Relaxed structures from a DFT study of the I2 stacking fault on (0001) in a random wurtzite Zn0.667Mg0.333O alloy

They can include metastable forms and reference structures, such as a clean host or a free molecule. Learned potentials proposed many of the starting structures, and made any amorphous part.

The alloy (Mg24O72Zn48), relaxed in r2SCAN:
144
Lattice="9.7384 -5.6225 0 0 11.245 0 0 1.8742 15.5784" pbc="T T T"
Zn 6.483 -1.894 0.307
Zn 1.642 0.947 0.283
Zn 4.875 0.92 0.303
Zn 8.113 0.925 0.301
Zn 0.022 3.742 0.313
Mg 6.475 3.734 0.274
Zn 3.25 3.753 0.287
Zn 1.618 6.555 0.317
Mg 4.844 6.562 0.285
Mg 8.124 6.57 0.278
Mg 0.005 9.359 0.271
Zn 3.252 9.363 0.304
O 8.104 6.552 2.248
O 0.011 9.389 2.242
O 6.503 -1.883 2.283
O 9.731 -1.874 2.293
O 1.627 0.922 2.263
O 4.865 0.933 2.277
O 8.11 0.941 2.286
O 3.245 3.748 2.267
O 6.496 3.761 2.251
O 1.625 6.56 2.297
O 4.881 6.563 2.252
O 3.254 9.367 2.278
Zn 9.734 -3.77 2.871
Zn 4.881 -0.946 2.893
Mg 8.107 -0.929 2.883
Zn 3.236 1.875 2.885
Zn 6.478 1.895 2.888
Zn 9.732 1.908 2.886
Zn 1.627 4.674 2.906
Zn 4.866 4.691 2.884
Mg 8.127 4.684 2.868
Zn 3.272 7.491 2.898
Mg 6.496 7.491 2.881
Mg 1.633 10.297 2.876
O 8.103 4.674 4.838
O 6.506 7.491 4.849
O 1.621 10.303 4.843
O 4.879 -0.934 4.878
O 8.132 -0.932 4.857
O 0 1.857 4.855
O 3.238 1.879 4.863
O 6.492 1.894 4.865
O 9.729 1.873 4.867
O 1.608 4.69 4.886
O 4.872 4.695 4.862
O 3.251 7.505 4.877
Zn 6.514 -1.884 5.485
Mg 9.735 -1.904 5.464
Zn 1.62 0.922 5.484
Mg 8.099 0.942 5.461
Zn 4.871 0.955 5.474
Zn 3.247 3.76 5.474
Mg 6.485 3.759 5.476
Zn 9.731 3.756 5.478
Zn 8.123 6.535 5.484
Mg 1.623 6.575 5.455
Zn 4.883 6.572 5.486
Zn 3.243 9.386 5.491
O 8.114 0.92 7.434
O 0.002 3.757 7.436
O 6.497 3.75 7.444
O 1.633 6.55 7.428
O 6.494 -1.869 7.462
O 1.623 0.939 7.461
O 4.875 0.936 7.454
O 9.731 3.746 7.458
O 3.252 3.759 7.456
O 4.863 6.574 7.464
O 8.119 6.557 7.464
O 3.246 9.375 7.467
Mg 4.871 -0.937 8.055
Mg 8.12 -0.949 8.066
Zn 0.002 1.895 8.079
Zn 3.256 1.885 8.067
Zn 6.505 1.873 8.077
Mg 1.622 4.684 8.054
Zn 4.884 4.696 8.073
Zn 8.108 4.685 8.1
Zn 0.006 7.477 8.057
Mg 3.229 7.503 8.061
Zn 6.494 7.5 8.078
Zn 1.617 10.303 8.083
O 4.854 -0.928 10.035
O 8.111 -0.937 10.043
O 9.73 1.87 10.048
O 1.626 4.693 10.032
O 3.244 7.51 10.038
O 0.001 1.871 10.067
O 3.254 1.872 10.056
O 6.483 1.883 10.061
O 4.871 4.695 10.058
O 8.118 4.674 10.082
O 6.494 7.508 10.072
O 1.608 10.322 10.071
Zn 8.127 -2.802 10.696
Mg 3.235 0.002 10.672
Zn 6.485 -0.001 10.677
Zn 9.737 -0.008 10.678
Zn 1.631 2.821 10.663
Mg 4.861 2.827 10.661
Mg 8.11 2.794 10.673
Zn 3.248 5.639 10.675
Zn 6.495 5.63 10.683
Mg 9.725 5.628 10.693
Zn 1.612 8.436 10.67
Zn 4.864 8.446 10.694
O 3.264 -0.002 12.645
O 4.873 2.803 12.634
O 8.111 2.796 12.647
O 8.113 -2.813 12.686
O 6.472 -0.007 12.667
O 9.736 -0.002 12.66
O 1.638 2.813 12.655
O 3.23 5.635 12.657
O 6.494 5.623 12.68
O 1.618 8.419 12.658
O 4.853 8.46 12.684
O 0.007 11.24 12.673
Mg 6.495 -1.873 13.284
Zn 1.648 0.936 13.282
Zn 8.101 0.92 13.283
Mg 4.865 0.951 13.288
Zn 0.015 3.745 13.272
Zn 6.489 3.733 13.281
Zn 9.731 3.726 13.283
Zn 3.271 3.759 13.265
Mg 1.607 6.557 13.281
Zn 4.859 6.568 13.27
Zn 8.127 6.554 13.311
Mg 3.209 9.383 13.279
O 4.871 0.928 15.249
O 3.264 3.75 15.245
O 1.625 6.562 15.247
O 3.233 9.368 15.244
O 6.483 -1.894 15.256
O 1.626 0.934 15.263
O 8.118 0.92 15.27
O 0.009 3.748 15.254
O 6.493 3.739 15.257
O 9.735 3.739 15.261
O 4.87 6.567 15.255
O 8.112 6.555 15.292

The alloy (Mg24O72Zn48), relaxed in r2SCAN:
144
Lattice="9.7384 -5.6225 0 0 11.245 0 1.6231 -0.9371 15.5811" pbc="T T T"
Mg 8.126 -4.674 0.275
Zn 6.483 -1.894 0.307
Zn 9.763 -1.88 0.311
Zn 1.641 0.947 0.282
Zn 4.874 0.92 0.304
Zn 8.113 0.925 0.303
Mg 6.476 3.735 0.275
Mg 9.743 3.736 0.271
Zn 3.25 3.753 0.284
Zn 1.619 6.554 0.316
Mg 4.844 6.563 0.281
Zn 3.251 9.362 0.305
O 9.75 3.766 2.241
O 4.879 6.563 2.248
O 8.104 6.552 2.245
O 6.502 -1.882 2.284
O 9.731 -1.874 2.291
O 1.627 0.921 2.262
O 4.865 0.933 2.278
O 8.11 0.94 2.287
O 3.244 3.748 2.265
O 6.497 3.761 2.252
O 1.624 6.56 2.296
O 3.253 9.366 2.279
Zn 9.734 -3.771 2.868
Zn 4.88 -0.947 2.893
Mg 8.107 -0.93 2.884
Zn 3.235 1.875 2.883
Zn 6.479 1.895 2.888
Zn 9.732 1.908 2.887
Zn 1.627 4.674 2.905
Zn 4.865 4.692 2.881
Mg 8.129 4.684 2.867
Zn 3.271 7.489 2.898
Mg 6.495 7.49 2.879
Mg 1.633 10.297 2.876
O 6.504 -3.756 4.846
O 8.106 4.673 4.836
O 1.62 10.302 4.844
O 9.739 -3.767 4.851
O 4.875 -0.934 4.878
O 8.129 -0.934 4.858
O 3.239 1.878 4.86
O 6.494 1.895 4.866
O 9.727 1.872 4.867
O 1.608 4.689 4.885
O 4.873 4.695 4.858
O 3.247 7.5 4.878
Zn 3.24 -1.864 5.49
Zn 6.51 -1.886 5.484
Mg 9.734 -1.906 5.461
Zn 1.621 0.922 5.481
Mg 8.099 0.94 5.464
Zn 4.873 0.956 5.471
Zn 3.248 3.76 5.47
Mg 6.486 3.762 5.473
Zn 9.732 3.753 5.482
Zn 8.123 6.535 5.478
Mg 1.617 6.572 5.459
Zn 4.881 6.57 5.487
O 9.739 -1.873 7.432
O 8.112 0.916 7.437
O 6.504 3.76 7.441
O 1.619 6.543 7.432
O 8.12 -4.688 7.457
O 6.481 -1.872 7.46
O 1.63 0.941 7.46
O 4.883 0.943 7.452
O 9.736 3.744 7.464
O 3.257 3.758 7.452
O 4.859 6.567 7.464
O 3.239 9.365 7.464
Mg 4.853 -0.929 8.044
Zn 9.742 -3.737 8.074
Mg 8.115 -0.961 8.059
Zn 1.621 -0.932 8.082
Zn 3.266 1.886 8.063
Zn 6.511 1.892 8.072
Zn 9.732 1.856 8.077
Mg 1.624 4.671 8.051
Zn 4.886 4.688 8.078
Zn 8.118 4.687 8.097
Mg 3.22 7.489 8.06
Zn 6.495 7.493 8.075
O 4.883 -0.941 10.025
O 8.105 -0.92 10.036
O 1.606 4.692 10.028
O 3.229 7.518 10.04
O 6.481 -3.738 10.065
O 9.734 -3.743 10.062
O 3.252 1.882 10.054
O 6.499 1.88 10.057
O 9.745 1.859 10.072
O 4.867 4.703 10.063
O 8.12 4.694 10.08
O 1.626 10.301 10.071
Zn 9.756 -5.614 10.693
Zn 8.11 -2.791 10.679
Zn 3.264 -0.001 10.658
Mg 6.483 0.011 10.671
Mg 9.728 -0.017 10.687
Zn 1.625 2.822 10.673
Zn 4.88 2.825 10.671
Zn 8.125 2.811 10.681
Zn 3.222 5.64 10.666
Zn 6.495 5.633 10.699
Mg 1.611 8.434 10.698
Mg 4.851 8.44 10.674
O 4.884 -2.811 12.646
O 6.495 -0.01 12.639
O 9.738 -5.623 12.686
O 8.096 -2.813 12.671
O 3.263 0.001 12.652
O 9.732 -0.014 12.656
O 1.622 2.814 12.658
O 4.856 2.824 12.659
O 8.119 2.81 12.68
O 3.24 5.612 12.655
O 6.479 5.648 12.692
O 1.63 8.427 12.676
Mg 8.12 -4.681 13.284
Zn 3.269 -1.873 13.285
Mg 6.486 -1.861 13.293
Zn 9.727 -1.892 13.289
Zn 1.64 0.937 13.268
Zn 4.892 0.95 13.267
Zn 8.109 0.923 13.288
Mg 3.232 3.748 13.278
Zn 9.75 3.745 13.312
Zn 6.484 3.756 13.272
Zn 1.616 6.538 13.289
Mg 4.832 6.572 13.279
O 4.887 0.939 15.248
O 3.249 3.751 15.245
O 4.855 6.557 15.245
O 6.493 -1.884 15.253
O 9.742 -1.891 15.275
O 1.634 0.938 15.252
O 8.115 0.927 15.262
O 9.735 3.744 15.293
O 6.495 3.756 15.257
O 1.619 6.55 15.265
O 8.107 6.541 15.257
O 3.249 9.368 15.265

The alloy (Mg24O72Zn48), relaxed in r2SCAN:
144
Lattice="9.7384 -5.6225 0 0 11.245 0 -1.6231 -0.9371 15.5798" pbc="T T T"
Mg 8.124 -4.675 0.275
Zn 3.251 -1.883 0.304
Zn 6.482 -1.894 0.307
Zn 1.642 0.947 0.282
Zn 4.874 0.92 0.304
Zn 8.112 0.925 0.302
Zn 0.022 3.743 0.312
Mg 6.475 3.735 0.275
Zn 3.25 3.753 0.286
Zn 1.618 6.555 0.316
Mg 4.844 6.563 0.283
Mg 0.004 9.359 0.271
O 8.104 -4.693 2.246
O 0.011 9.388 2.242
O 3.254 -1.879 2.279
O 6.502 -1.882 2.284
O 1.629 0.922 2.262
O 4.865 0.933 2.278
O 8.11 0.941 2.286
O -0.007 3.749 2.293
O 3.245 3.748 2.265
O 6.497 3.761 2.251
O 1.625 6.561 2.296
O 4.881 6.562 2.25
Mg 6.495 -3.754 2.88
Mg 1.633 -0.948 2.875
Zn 4.88 -0.946 2.894
Mg 8.107 -0.929 2.884
Zn -0.003 1.852 2.867
Zn 3.237 1.876 2.885
Zn 6.478 1.895 2.889
Zn 1.628 4.675 2.905
Zn 4.867 4.691 2.883
Mg 8.127 4.683 2.869
Zn -0.007 7.53 2.887
Zn 3.272 7.489 2.897
O 6.506 -3.755 4.847
O 1.622 -0.943 4.842
O 8.103 4.672 4.838
O 4.878 -0.934 4.879
O 8.133 -0.933 4.858
O 0.003 1.856 4.851
O 3.242 1.88 4.863
O 6.492 1.894 4.867
O 1.611 4.692 4.884
O 4.875 4.692 4.86
O -0.01 7.493 4.867
O 3.252 7.5 4.877
Zn 8.125 -4.71 5.477
Zn 3.242 -1.864 5.488
Zn 6.513 -1.885 5.484
Zn 1.624 0.922 5.48
Mg 8.098 0.942 5.464
Zn 4.873 0.955 5.477
Mg 0 3.718 5.459
Zn 3.248 3.762 5.474
Mg 6.486 3.758 5.48
Mg 1.621 6.575 5.459
Zn 4.884 6.567 5.486
Zn -0.006 9.376 5.478
O 8.11 0.919 7.437
O 6.501 3.749 7.45
O 0.008 3.754 7.429
O 1.627 6.551 7.432
O 8.124 -4.686 7.457
O 3.243 -1.882 7.462
O 6.493 -1.871 7.461
O 1.634 0.941 7.457
O 4.879 0.934 7.458
O 3.254 3.764 7.457
O 4.867 6.56 7.463
O -0.005 9.366 7.458
Mg 4.862 -0.944 8.049
Zn 6.495 -3.75 8.069
Mg 8.127 -0.956 8.058
Zn 1.619 -0.937 8.074
Zn 0.009 1.89 8.068
Zn 3.266 1.894 8.065
Zn 6.502 1.879 8.091
Mg 1.622 4.684 8.058
Zn 4.887 4.684 8.088
Zn 8.116 4.69 8.093
Zn -0.003 7.475 8.07
Mg 3.236 7.489 8.06
O 4.857 -0.919 10.03
O 8.099 -0.934 10.033
O 1.62 4.702 10.036
O 3.228 7.506 10.037
O 6.484 -3.744 10.062
O 1.63 -0.939 10.061
O 0.003 1.887 10.056
O 3.249 1.884 10.054
O 6.497 1.861 10.078
O 4.87 4.696 10.076
O 8.115 4.68 10.074
O -0.015 7.508 10.061
Zn 4.853 -2.793 10.671
Zn 8.11 -2.803 10.676
Zn 0.007 0.008 10.663
Mg 3.24 0.017 10.665
Mg 6.48 -0.018 10.684
Zn 1.634 2.833 10.673
Zn 4.874 2.816 10.681
Mg 8.103 2.811 10.693
Zn -0.018 5.623 10.671
Zn 3.24 5.637 10.696
Zn 6.504 5.631 10.695
Mg 1.608 8.434 10.673
O 3.249 -0.007 12.636
O 1.638 8.433 12.646
O 4.846 -2.813 12.664
O 8.112 -2.81 12.661
O 0.014 0.002 12.657
O 6.485 -0.015 12.653
O 1.609 2.826 12.658
O 4.872 2.811 12.679
O 8.123 2.804 12.673
O -0.006 5.609 12.658
O 3.23 5.65 12.686
O 6.489 5.622 12.687
Zn 8.129 -4.686 13.271
Mg 3.239 -1.859 13.29
Zn 6.476 -1.892 13.286
Zn 1.646 0.95 13.265
Zn 4.863 0.924 13.286
Zn 8.107 0.915 13.286
Mg -0.016 3.745 13.281
Zn 6.504 3.744 13.31
Zn 3.237 3.758 13.271
Mg 1.585 6.572 13.279
Mg 4.871 6.565 13.282
Zn 0.023 9.371 13.284
O 1.641 0.939 15.246
O 0.002 3.75 15.247
O 1.609 6.557 15.245
O 8.124 -4.685 15.254
O 3.247 -1.883 15.251
O 6.494 -1.891 15.273
O 4.869 0.928 15.26
O 8.111 0.927 15.263
O 6.488 3.744 15.292
O 3.248 3.756 15.256
O 4.859 6.541 15.255
O 0.002 9.368 15.265

The alloy (Mg24O72Zn48), relaxed in r2SCAN:
144
Lattice="9.7384 -5.6225 0 0 11.245 0 1.6231 0.9371 15.5804" pbc="T T T"
Zn 6.484 -1.895 0.304
Zn 9.76 -1.88 0.307
Zn 1.638 0.942 0.28
Zn 4.878 0.921 0.297
Zn 8.117 0.931 0.297
Mg 6.476 3.734 0.29
Mg 9.741 3.739 0.285
Zn 3.253 3.75 0.282
Zn 1.62 6.559 0.308
Mg 4.845 6.56 0.305
Mg 8.122 6.566 0.29
Zn 3.251 9.362 0.298
O 6.502 -1.882 2.282
O 9.73 -1.873 2.289
O 1.628 0.92 2.263
O 4.868 0.932 2.273
O 8.112 0.943 2.283
O 3.245 3.747 2.264
O 6.498 3.76 2.263
O 9.75 3.767 2.252
O 1.625 6.563 2.292
O 4.881 6.562 2.265
O 8.102 6.55 2.256
O 3.255 9.367 2.275
Zn 9.737 -3.768 2.866
Zn 4.88 -0.945 2.894
Mg 8.107 -0.927 2.881
Zn 3.238 1.873 2.881
Zn 6.479 1.89 2.894
Zn 9.732 1.905 2.892
Zn 1.627 4.675 2.899
Zn 4.863 4.688 2.888
Mg 8.129 4.683 2.879
Zn 3.268 7.493 2.901
Mg 6.495 7.494 2.886
Mg 1.636 10.296 2.88
O 9.739 -3.765 4.849
O 8.105 4.671 4.846
O 1.625 10.299 4.848
O 4.876 -0.932 4.881
O 8.131 -0.931 4.856
O 3.242 1.877 4.861
O 6.493 1.889 4.872
O 9.728 1.871 4.873
O 1.607 4.69 4.88
O 4.871 4.692 4.863
O 3.249 7.504 4.881
O 6.503 7.492 4.851
Zn 6.513 -1.883 5.483
Mg 9.735 -1.905 5.46
Zn 1.621 0.923 5.476
Mg 8.1 0.939 5.475
Zn 4.872 0.955 5.485
Zn 3.243 3.759 5.472
Mg 6.484 3.757 5.474
Zn 9.734 3.754 5.485
Zn 8.124 6.538 5.477
Mg 1.621 6.571 5.458
Zn 4.881 6.568 5.487
Zn 3.245 9.382 5.502
O 9.74 -1.872 7.43
O 6.497 3.751 7.439
O 1.629 6.543 7.43
O 6.491 -1.873 7.459
O 1.624 0.944 7.452
O 4.878 0.939 7.47
O 8.117 0.913 7.452
O 9.736 3.749 7.467
O 3.245 3.759 7.453
O 4.861 6.56 7.463
O 8.117 6.561 7.454
O 3.25 9.365 7.481
Zn 9.738 -3.735 8.072
Mg 8.12 -0.965 8.067
Mg 4.874 -0.938 8.057
Zn 3.252 1.888 8.063
Zn 6.512 1.888 8.083
Zn 9.749 1.857 8.065
Mg 1.615 4.677 8.057
Zn 4.88 4.68 8.074
Zn 8.106 4.691 8.084
Mg 3.229 7.485 8.062
Zn 6.489 7.494 8.07
Zn 1.625 10.319 8.077
O 4.862 -0.921 10.029
O 8.115 -0.929 10.035
O 3.238 1.877 10.044
O 9.742 1.89 10.047
O 1.614 4.693 10.029
O 3.245 7.509 10.032
O 9.726 -3.741 10.052
O 6.502 1.867 10.06
O 4.861 4.684 10.053
O 8.112 4.688 10.056
O 6.484 7.506 10.053
O 1.624 10.311 10.055
Mg 4.863 0.95 10.645
Zn 6.485 -1.855 10.678
Zn 9.734 -1.863 10.681
Zn 1.612 0.942 10.664
Mg 8.137 0.939 10.651
Zn 3.225 3.747 10.666
Zn 6.487 3.747 10.665
Mg 9.74 3.763 10.651
Zn 1.626 6.567 10.666
Zn 4.859 6.561 10.674
Zn 8.101 6.559 10.677
Mg 3.25 9.38 10.651
O 4.879 0.928 12.623
O 8.11 0.927 12.629
O 9.736 3.75 12.631
O 3.25 3.754 12.65
O 3.248 9.372 12.627
O 6.487 -1.867 12.668
O 9.734 -1.872 12.663
O 1.614 0.935 12.658
O 6.496 3.743 12.654
O 1.634 6.556 12.654
O 4.855 6.57 12.66
O 8.113 6.57 12.663
Mg 8.111 -2.8 13.274
Zn 3.252 0.003 13.267
Mg 6.493 0.007 13.278
Zn 9.741 0.015 13.276
Zn 1.632 2.816 13.266
Zn 4.865 2.794 13.258
Zn 8.127 2.793 13.271
Mg 3.248 5.616 13.275
Zn 6.481 5.621 13.265
Zn 9.726 5.613 13.296
Zn 1.622 8.438 13.266
Mg 4.859 8.445 13.268
O 6.495 -0.009 15.245
O 4.883 2.809 15.247
O 3.249 5.624 15.246
O 4.865 8.428 15.241
O 8.105 -2.835 15.255
O 3.245 -0.007 15.258
O 9.74 -0.012 15.272
O 1.626 2.808 15.256
O 8.118 2.807 15.255
O 6.498 5.631 15.259
O 9.733 5.616 15.288
O 1.623 8.432 15.254

The alloy (Mg24O72Zn48), relaxed in r2SCAN:
144
Lattice="9.7384 -5.6225 0 0 11.245 0 -1.6231 0.9371 15.5819" pbc="T T T"
Mg 8.123 -4.679 0.291
Zn 6.486 -1.893 0.303
Zn 1.636 0.942 0.278
Zn 4.877 0.919 0.295
Zn 8.117 0.931 0.295
Zn 0.021 3.743 0.308
Zn 3.254 3.75 0.285
Mg 6.476 3.733 0.29
Zn 1.622 6.561 0.31
Mg 4.846 6.56 0.306
Mg 0.001 9.359 0.283
Zn 3.251 9.364 0.297
O 3.254 -1.878 2.274
O 6.503 -1.881 2.281
O 1.627 0.919 2.262
O 4.867 0.932 2.272
O 8.112 0.943 2.282
O -0.009 3.749 2.29
O 3.245 3.747 2.265
O 6.498 3.76 2.264
O 1.625 6.563 2.293
O 4.88 6.563 2.265
O 8.103 6.551 2.257
O 0.011 9.388 2.251
Mg 6.495 -3.75 2.886
Zn 4.88 -0.946 2.893
Mg 8.108 -0.926 2.882
Zn -0.001 1.854 2.867
Zn 3.238 1.872 2.881
Zn 6.479 1.889 2.891
Zn 1.627 4.676 2.899
Zn 4.863 4.689 2.888
Mg 8.129 4.683 2.878
Zn -0.006 7.528 2.891
Zn 3.268 7.494 2.902
Mg 1.636 10.296 2.88
O 0.002 1.857 4.85
O 8.106 4.671 4.845
O 1.625 10.299 4.848
O 6.503 -3.753 4.851
O 4.875 -0.932 4.88
O 8.131 -0.931 4.857
O 3.242 1.877 4.861
O 6.493 1.889 4.87
O 1.608 4.69 4.88
O 4.87 4.692 4.863
O -0.01 7.494 4.873
O 3.248 7.504 4.881
Zn 3.245 -1.863 5.502
Zn 6.512 -1.882 5.483
Zn 1.622 0.922 5.478
Mg 8.1 0.94 5.474
Zn 4.872 0.955 5.484
Mg -0.003 3.718 5.459
Zn 3.243 3.758 5.472
Mg 6.483 3.757 5.471
Zn 8.123 6.538 5.475
Mg 1.621 6.571 5.459
Zn 4.881 6.568 5.486
Zn -0.004 9.376 5.488
O 0.002 3.75 7.429
O 6.495 3.754 7.435
O 1.628 6.542 7.431
O 8.115 -4.683 7.452
O 6.491 -1.872 7.46
O 1.627 0.941 7.455
O 4.879 0.94 7.469
O 8.117 0.915 7.45
O 3.244 3.758 7.454
O 4.86 6.56 7.462
O -0.002 9.372 7.471
O 3.252 9.364 7.481
Mg 8.121 -0.963 8.062
Zn 1.628 -0.929 8.081
Mg 4.873 -0.936 8.056
Zn 0 1.885 8.067
Zn 3.254 1.888 8.068
Zn 6.512 1.892 8.078
Mg 1.615 4.676 8.059
Zn 4.878 4.68 8.073
Zn 8.104 4.693 8.081
Zn 0.011 7.478 8.07
Mg 3.228 7.484 8.063
Zn 6.486 7.495 8.068
O 4.865 -0.918 10.029
O 8.117 -0.926 10.029
O -0.013 1.873 10.047
O 1.611 4.688 10.03
O 3.244 7.505 10.032
O 6.477 -3.737 10.052
O 1.63 -0.942 10.059
O 3.247 1.875 10.05
O 6.504 1.879 10.054
O 4.858 4.684 10.052
O 8.106 4.695 10.053
O 0.003 7.508 10.052
Mg 4.88 0.952 10.648
Mg -0.007 9.388 10.642
Mg 3.263 -1.872 10.659
Zn 6.492 -1.851 10.666
Zn 1.614 0.94 10.658
Mg 8.125 0.941 10.65
Zn -0.011 3.747 10.672
Zn 3.225 3.75 10.669
Zn 6.485 3.755 10.67
Zn 1.632 6.559 10.674
Zn 4.853 6.556 10.678
Zn 8.093 6.567 10.674
O 3.247 -1.871 12.64
O 4.863 0.926 12.627
O 8.133 0.929 12.629
O 0.002 9.37 12.622
O 6.486 -1.869 12.656
O 1.629 0.927 12.65
O 3.247 3.746 12.654
O 6.49 3.748 12.66
O 0.003 3.758 12.653
O 1.61 6.572 12.662
O 4.865 6.573 12.664
O 8.104 6.56 12.662
Mg 4.865 -2.796 13.28
Zn 8.121 -2.801 13.265
Mg 3.25 -0.003 13.275
Zn 6.503 0.019 13.272
Zn 1.617 2.8 13.259
Zn 4.872 2.789 13.272
Zn 8.122 2.801 13.265
Mg 0.003 5.62 13.284
Zn 3.235 5.623 13.268
Zn 6.478 5.619 13.297
Mg 1.619 8.451 13.269
Zn -0.003 11.242 13.266
O 3.251 -0.011 15.243
O 1.636 2.81 15.249
O 1.621 8.429 15.241
O 8.117 -2.812 15.256
O 6.496 -0.011 15.267
O 4.87 2.806 15.257
O 8.117 2.807 15.253
O 0.004 5.626 15.253
O 3.252 5.631 15.261
O 6.486 5.617 15.291
O 4.86 8.41 15.259
O -0.002 11.237 15.259

The alloy (Mg24O72Zn48), relaxed in r2SCAN:
144
Lattice="9.7384 -5.6225 0 0 11.245 0 0 -1.8742 15.5795" pbc="T T T"
Mg 8.123 -4.677 0.291
Zn 3.251 -1.883 0.295
Zn 6.483 -1.895 0.303
Zn 1.639 0.945 0.282
Zn 4.879 0.92 0.296
Zn 8.115 0.931 0.298
Zn 0.021 3.743 0.307
Mg 6.478 3.738 0.292
Zn 3.252 3.751 0.284
Zn 1.62 6.559 0.307
Mg 4.844 6.561 0.303
Mg 0.004 9.362 0.287
O 8.103 -4.694 2.257
O 3.254 -1.878 2.273
O 6.502 -1.882 2.282
O 9.73 -1.874 2.289
O 1.628 0.92 2.264
O 4.867 0.932 2.272
O 8.111 0.943 2.284
O 3.245 3.747 2.264
O 6.499 3.761 2.264
O 1.625 6.563 2.291
O 4.88 6.563 2.263
O 0.011 9.39 2.253
Mg 6.495 -3.751 2.886
Zn 9.737 -3.768 2.868
Mg 1.637 -0.949 2.881
Zn 4.879 -0.946 2.893
Mg 8.107 -0.927 2.881
Zn 3.239 1.874 2.883
Zn 6.478 1.891 2.893
Zn 9.732 1.905 2.89
Zn 1.627 4.676 2.899
Zn 4.863 4.689 2.888
Mg 8.129 4.684 2.881
Zn 3.268 7.493 2.901
O 1.625 -0.946 4.849
O 8.105 4.671 4.847
O 6.503 -3.754 4.851
O 4.875 -0.933 4.881
O 8.131 -0.932 4.856
O 0.002 1.856 4.851
O 3.243 1.877 4.862
O 6.493 1.89 4.871
O 9.728 1.871 4.872
O 1.608 4.69 4.879
O 4.87 4.691 4.863
O 3.248 7.503 4.881
Zn 8.124 -4.708 5.478
Zn 3.245 -1.864 5.502
Zn 6.512 -1.883 5.483
Mg 9.736 -1.904 5.459
Zn 1.623 0.922 5.478
Mg 8.099 0.939 5.471
Zn 4.872 0.955 5.484
Zn 3.243 3.759 5.473
Mg 6.483 3.757 5.475
Zn 9.734 3.753 5.486
Mg 1.621 6.571 5.459
Zn 4.881 6.567 5.486
O 8.115 0.914 7.447
O 0.003 3.751 7.429
O 6.497 3.753 7.44
O 1.627 6.541 7.431
O 8.117 -4.685 7.455
O 3.25 -1.883 7.481
O 6.491 -1.874 7.46
O 1.628 0.942 7.454
O 4.879 0.938 7.469
O 9.734 3.749 7.468
O 3.246 3.759 7.455
O 4.86 6.558 7.463
Zn 6.488 -3.753 8.068
Mg 8.121 -0.964 8.061
Zn 1.624 -0.93 8.077
Mg 4.873 -0.938 8.055
Zn 0.002 1.887 8.068
Zn 3.255 1.889 8.066
Zn 6.512 1.889 8.081
Mg 1.616 4.676 8.061
Zn 4.88 4.68 8.079
Zn 8.105 4.691 8.089
Zn 0.008 7.478 8.065
Mg 3.228 7.482 8.062
O 9.734 -3.742 10.048
O 4.862 -0.924 10.028
O 8.116 -0.926 10.029
O 3.248 1.877 10.047
O 9.733 1.887 10.047
O 1.614 4.689 10.032
O 3.242 7.504 10.031
O 6.482 -3.742 10.052
O 1.623 -0.943 10.055
O 6.501 1.87 10.058
O 4.863 4.685 10.057
O 8.11 4.691 10.062
Mg 3.252 -1.87 10.649
Mg 4.872 0.945 10.649
Zn 8.108 -4.674 10.673
Zn 6.491 -1.856 10.66
Zn 9.725 -1.864 10.676
Zn 1.621 0.934 10.654
Mg 8.127 0.938 10.657
Zn 3.231 3.749 10.676
Zn 6.488 3.743 10.676
Mg 9.735 3.758 10.653
Zn 1.618 6.566 10.663
Zn 4.853 6.563 10.683
O 3.258 -1.882 12.626
O 1.629 0.942 12.646
O 4.871 0.935 12.627
O 8.113 0.942 12.634
O 9.729 3.749 12.635
O 8.112 -4.684 12.661
O 6.488 -1.877 12.65
O 0.011 3.745 12.658
O 3.232 3.757 12.66
O 6.491 3.757 12.665
O 1.617 6.566 12.65
O 4.864 6.564 12.669
Mg 4.869 -2.807 13.273
Zn 8.12 -2.802 13.273
Zn 0.011 0.002 13.265
Zn 3.249 -0.012 13.258
Zn 6.496 -0.002 13.272
Zn 9.728 0.001 13.271
Mg 1.625 2.803 13.273
Zn 4.859 2.805 13.267
Zn 8.111 2.808 13.298
Mg 3.234 5.632 13.261
Mg 6.489 5.632 13.274
Zn 1.623 8.452 13.269
O 4.872 -2.82 15.242
O 3.262 0 15.245
O 1.626 2.813 15.245
O 3.241 5.617 15.236
O 8.117 -2.823 15.271
O 0.004 -0.002 15.254
O 6.494 0 15.255
O 9.736 -0.001 15.258
O 4.875 2.82 15.258
O 8.112 2.807 15.288
O 6.482 5.599 15.255
O 1.622 8.43 15.259
